Relaxed structures: Im-3m W(110) on Fm-3m LaMg3(111)

10 cells of W(110) on 3 of LaMg3(111), with [1-13] along [10-1]; the film is strained by +2.4% and +0.3% in the plane and −0.9% along its normal. The learned potential PET-MAD placed the film on the substrate, for up to three pairs of terminations. DFT then relaxed up to 6 Å on each side of the interface, with the rest of the substrate held and the rest of the film rigid, and the same atoms of each slab alone.

The interface (La9Mg27W60), relaxed in r2SCAN+rVV10:
96
Lattice="5.2818 0 0 -2.6409 13.7225 0 0 0 38.4" pbc="T T F"
Mg 0.001 3.056 7.134
Mg 2.642 7.63 7.134
Mg 0.001 12.204 7.134
Mg 0.002 0.007 7.699
Mg 2.642 4.581 7.699
Mg 0.001 9.156 7.699
La 2.642 1.533 8.868
La 0.001 6.107 8.868
La 2.642 10.681 8.868
Mg 0.003 3.056 10.091
Mg 2.644 7.63 10.091
Mg 0.003 12.204 10.091
Mg 0.001 0.001 11.065
Mg 2.642 4.575 11.065
Mg 0.001 9.149 11.065
Mg 2.641 1.525 12.152
Mg 0 6.099 12.152
Mg 2.641 10.673 12.152
La 0 3.049 13.231
La 2.641 7.624 13.231
La 0 12.198 13.231
Mg 2.664 4.595 14.241
Mg -0.039 9.142 14.323
Mg -2.626 13.689 14.459
Mg 0.073 6.089 15.222
Mg 2.52 10.598 15.238
Mg 2.667 1.533 15.259
Mg 2.993 7.623 16.396
Mg -0.429 12.083 16.401
La 2.267 4.649 17.524
La 0.448 8.96 17.604
La 2.073 13.296 17.774
Mg 4.727 2.825 17.872
Mg 1.975 1.42 18.111
Mg -0.331 6.009 18.184
Mg 3.106 10.327 18.212
W 0.698 3.824 20.314
W -1.219 7.91 20.289
W 0.18 1.071 20.391
W 3.113 2.442 20.399
W 3.595 5.16 20.406
W 1.255 6.583 20.384
W 1.737 9.287 20.433
W -0.597 10.672 20.423
W -0.145 13.38 20.358
W 2.225 12.02 20.458
W 1.62 1.745 22.548
W 4.535 3.121 22.549
W -0.233 5.87 22.539
W 3.99 0.375 22.576
W 2.146 4.485 22.554
W 2.687 7.236 22.552
W 0.287 8.604 22.564
W 3.2 9.968 22.569
W 0.814 11.36 22.586
W -1.544 12.739 22.578
W 0.166 1.066 24.771
W 3.072 2.436 24.77
W 0.696 3.808 24.764
W 3.6 5.175 24.765
W 1.223 6.545 24.767
W -1.159 7.916 24.771
W 1.744 9.289 24.771
W -0.629 10.665 24.779
W 2.281 12.035 24.78
W -0.098 13.417 24.773
W 3.996 0.374 26.982
W 1.619 1.746 26.982
W 4.524 3.119 26.982
W 2.147 4.491 26.982
W -0.229 5.863 26.982
W 2.676 7.235 26.982
W 0.299 8.607 26.982
W 3.204 9.98 26.982
W 0.827 11.352 26.982
W -1.55 12.724 26.982
W 0.171 1.06 29.19
W 3.076 2.432 29.19
W 0.699 3.805 29.19
W 3.604 5.177 29.19
W 1.227 6.549 29.19
W -1.15 7.921 29.19
W 1.755 9.294 29.19
W -0.621 10.666 29.19
W 2.284 12.038 29.19
W -0.093 13.41 29.19
W 4.005 0.373 31.316
W 1.628 1.745 31.316
W 4.533 3.117 31.316
W 2.156 4.489 31.316
W -0.22 5.862 31.316
W 2.685 7.234 31.316
W 0.308 8.606 31.316
W 3.213 9.978 31.316
W 0.836 11.351 31.316
W -1.541 12.723 31.316

The strained slab of Im-3m W(110) alone (W60), relaxed in r2SCAN+rVV10:
60
Lattice="5.2818 0 0 -2.6409 13.7225 0 0 0 24" pbc="T T F"
W 0.163 1.05 6.546
W 3.068 2.423 6.546
W 0.691 3.795 6.546
W 3.596 5.167 6.546
W 1.22 6.539 6.546
W -1.158 7.912 6.546
W 1.748 9.283 6.546
W -0.629 10.656 6.546
W 2.276 12.028 6.546
W -0.101 13.4 6.546
W 3.992 0.363 8.673
W 1.615 1.735 8.673
W 4.52 3.108 8.673
W 2.143 4.48 8.673
W -0.234 5.852 8.673
W 2.671 7.224 8.673
W 0.295 8.596 8.673
W 3.2 9.969 8.673
W 0.823 11.341 8.673
W -1.554 12.713 8.673
W 0.162 1.049 10.898
W 3.067 2.422 10.898
W 0.69 3.794 10.898
W 3.595 5.166 10.898
W 1.218 6.538 10.898
W -1.159 7.911 10.898
W 1.746 9.283 10.898
W -0.63 10.655 10.898
W 2.274 12.027 10.898
W -0.102 13.4 10.898
W 3.99 0.363 13.108
W 1.613 1.736 13.108
W 4.518 3.108 13.108
W 2.142 4.48 13.108
W -0.235 5.853 13.108
W 2.67 7.225 13.108
W 0.293 8.597 13.108
W 3.198 9.969 13.108
W 0.821 11.342 13.108
W -1.556 12.714 13.108
W 0.165 1.05 15.317
W 3.07 2.422 15.317
W 0.693 3.794 15.317
W 3.598 5.166 15.317
W 1.221 6.539 15.317
W -1.156 7.911 15.317
W 1.749 9.283 15.317
W -0.627 10.655 15.317
W 2.278 12.028 15.317
W -0.099 13.4 15.317
W 3.999 0.362 17.442
W 1.622 1.734 17.442
W 4.527 3.107 17.442
W 2.151 4.479 17.442
W -0.226 5.851 17.442
W 2.679 7.223 17.442
W 0.302 8.596 17.442
W 3.207 9.968 17.442
W 0.83 11.34 17.442
W -1.547 12.712 17.442

The interface (La9Mg27W60), relaxed in r2SCAN+rVV10:
96
Lattice="5.2818 0 0 -2.6409 13.7225 0 0 0 38.4" pbc="T T F"
Mg 2.645 1.53 6.725
Mg 0.004 6.104 6.725
Mg 2.645 10.678 6.725
Mg 0.006 3.052 7.973
Mg 2.646 7.626 7.973
Mg 0.006 12.2 7.973
Mg 0.005 0.003 8.252
Mg 2.646 4.577 8.252
Mg 0.005 9.151 8.252
La 2.643 1.532 9.807
La 0.002 6.107 9.807
La 2.643 10.681 9.807
Mg 0.005 3.055 11.007
Mg 2.646 7.629 11.007
Mg 0.005 12.203 11.007
Mg 0 0 11.988
Mg 2.641 4.574 11.988
Mg 0 9.148 11.988
Mg 2.641 1.525 13.066
Mg 0 6.099 13.066
Mg 2.641 10.673 13.066
La 0.016 3.072 14.26
La 0.003 12.196 14.273
La 2.647 7.568 14.388
Mg 0.013 9.231 15.133
Mg -2.633 13.694 15.082
Mg 2.661 4.481 15.689
Mg 2.675 1.361 16.008
Mg 0.014 6.29 15.964
Mg 2.689 10.703 16.294
Mg 0.101 12.067 17.824
La 0.11 4.048 18.144
La 0.127 0.26 18.244
Mg 2.837 6.319 18.18
La 0.221 8.717 18.318
Mg 2.746 2.412 18.606
W 1.918 4.727 20.722
W 2.911 10.186 20.74
W 0.558 11.556 20.738
W 3.638 0.528 20.796
W 4.246 3.292 20.821
W -0.48 6.066 20.764
W 2.438 7.468 20.793
W 1.285 1.94 20.853
W 0.013 8.827 20.925
W -1.83 12.892 20.869
W 3.318 5.377 22.947
W -0.121 1.254 23.002
W 2.793 2.64 22.969
W 0.421 4.018 22.971
W 0.956 6.733 22.969
W -1.442 8.118 22.982
W 1.492 9.513 22.972
W -0.917 10.865 22.975
W 1.987 12.225 22.974
W -0.368 13.596 22.978
W 3.714 0.572 25.186
W 1.342 1.944 25.187
W 4.249 3.323 25.181
W 1.874 4.689 25.179
W -0.508 6.062 25.182
W 2.396 7.43 25.183
W 0.022 8.803 25.188
W 2.927 10.177 25.186
W 0.548 11.55 25.186
W -1.831 12.919 25.194
W -0.111 1.257 27.396
W 2.794 2.63 27.396
W 0.417 4.002 27.396
W 3.322 5.374 27.396
W 0.945 6.746 27.396
W -1.432 8.119 27.396
W 1.474 9.491 27.396
W -0.903 10.863 27.396
W 2.002 12.235 27.396
W -0.375 13.608 27.396
W 3.722 0.571 29.604
W 1.345 1.944 29.604
W 4.25 3.316 29.604
W 1.874 4.688 29.604
W -0.503 6.06 29.604
W 2.402 7.433 29.604
W 0.025 8.805 29.604
W 2.93 10.177 29.604
W 0.553 11.549 29.604
W -1.824 12.922 29.604
W -0.102 1.256 31.73
W 2.803 2.628 31.73
W 0.426 4.001 31.73
W 3.331 5.373 31.73
W 0.954 6.745 31.73
W -1.423 8.117 31.73
W 1.482 9.49 31.73
W -0.894 10.862 31.73
W 2.011 12.234 31.73
W -0.366 13.606 31.73

The interface (La9Mg27W60), relaxed in r2SCAN+rVV10:
96
Lattice="5.2818 0 0 -2.6409 13.7225 0 0 0 38.4" pbc="T T F"
La 0.001 0.008 6.917
La 2.642 4.582 6.917
La 0.001 9.156 6.917
Mg 2.645 1.53 8.087
Mg 0.004 6.105 8.087
Mg 2.645 10.679 8.087
Mg -0.001 3.053 9.024
Mg 2.64 7.627 9.024
Mg -0.001 12.201 9.024
Mg 0.001 0.002 10.114
Mg 2.642 4.577 10.114
Mg 0.001 9.151 10.114
La 2.64 1.527 11.238
La -0.001 6.101 11.238
La 2.64 10.675 11.238
Mg 0 3.049 12.276
Mg 2.641 7.624 12.276
Mg 0 12.198 12.276
Mg 0 0 13.354
Mg 2.641 4.574 13.354
Mg 0 9.148 13.354
Mg 2.681 1.522 14.42
Mg 0.004 6.097 14.427
Mg 2.639 10.683 14.407
La 0.048 3.03 15.433
La 2.641 7.644 15.432
La -0.006 12.187 15.431
Mg 0.051 9.142 17.822
Mg 2.575 1.5 17.899
Mg 0.402 5.995 17.944
Mg 2.495 10.665 17.894
Mg 5.071 0 17.969
Mg 2.912 4.463 17.957
Mg 0.121 2.986 18.445
Mg 3.142 7.39 18.419
Mg -0.343 12.27 18.432
W 1.087 0.898 20.545
W -0.804 5.003 20.547
W 3.942 2.256 20.596
W 1.614 3.634 20.603
W 2.064 6.331 20.615
W -0.25 7.746 20.552
W 2.639 9.143 20.566
W 0.302 10.492 20.56
W -2.104 11.886 20.578
W 0.853 13.286 20.609
W 3.58 7.063 22.741
W 1.196 8.439 22.735
W -1.18 9.811 22.731
W 1.727 11.186 22.741
W -0.651 12.561 22.746
W 4.897 0.211 22.755
W 2.521 1.579 22.756
W 0.141 2.948 22.756
W 3.043 4.315 22.757
W 0.665 5.689 22.751
W 1.068 0.891 24.963
W 3.972 2.262 24.965
W 1.594 3.638 24.962
W -0.785 5.009 24.964
W 2.122 6.382 24.959
W -0.255 7.754 24.953
W 2.65 9.125 24.953
W 0.275 10.497 24.956
W -2.101 11.867 24.956
W 0.805 13.24 24.962
W 4.896 0.205 27.168
W 2.519 1.577 27.168
W 0.142 2.95 27.168
W 3.047 4.322 27.168
W 0.67 5.694 27.168
W 3.575 7.066 27.168
W 1.199 8.438 27.168
W -1.178 9.811 27.168
W 1.727 11.183 27.168
W -0.65 12.555 27.168
W 1.071 0.891 29.376
W 3.976 2.263 29.376
W 1.599 3.636 29.376
W -0.778 5.008 29.376
W 2.127 6.38 29.376
W -0.25 7.752 29.376
W 2.655 9.125 29.376
W 0.278 10.497 29.376
W -2.099 11.869 29.376
W 0.806 13.241 29.376
W 4.905 0.204 31.501
W 2.528 1.576 31.501
W 0.151 2.948 31.501
W 3.056 4.32 31.501
W 0.679 5.693 31.501
W 3.584 7.065 31.501
W 1.207 8.437 31.501
W -1.169 9.809 31.501
W 1.736 11.182 31.501
W -0.641 12.554 31.501
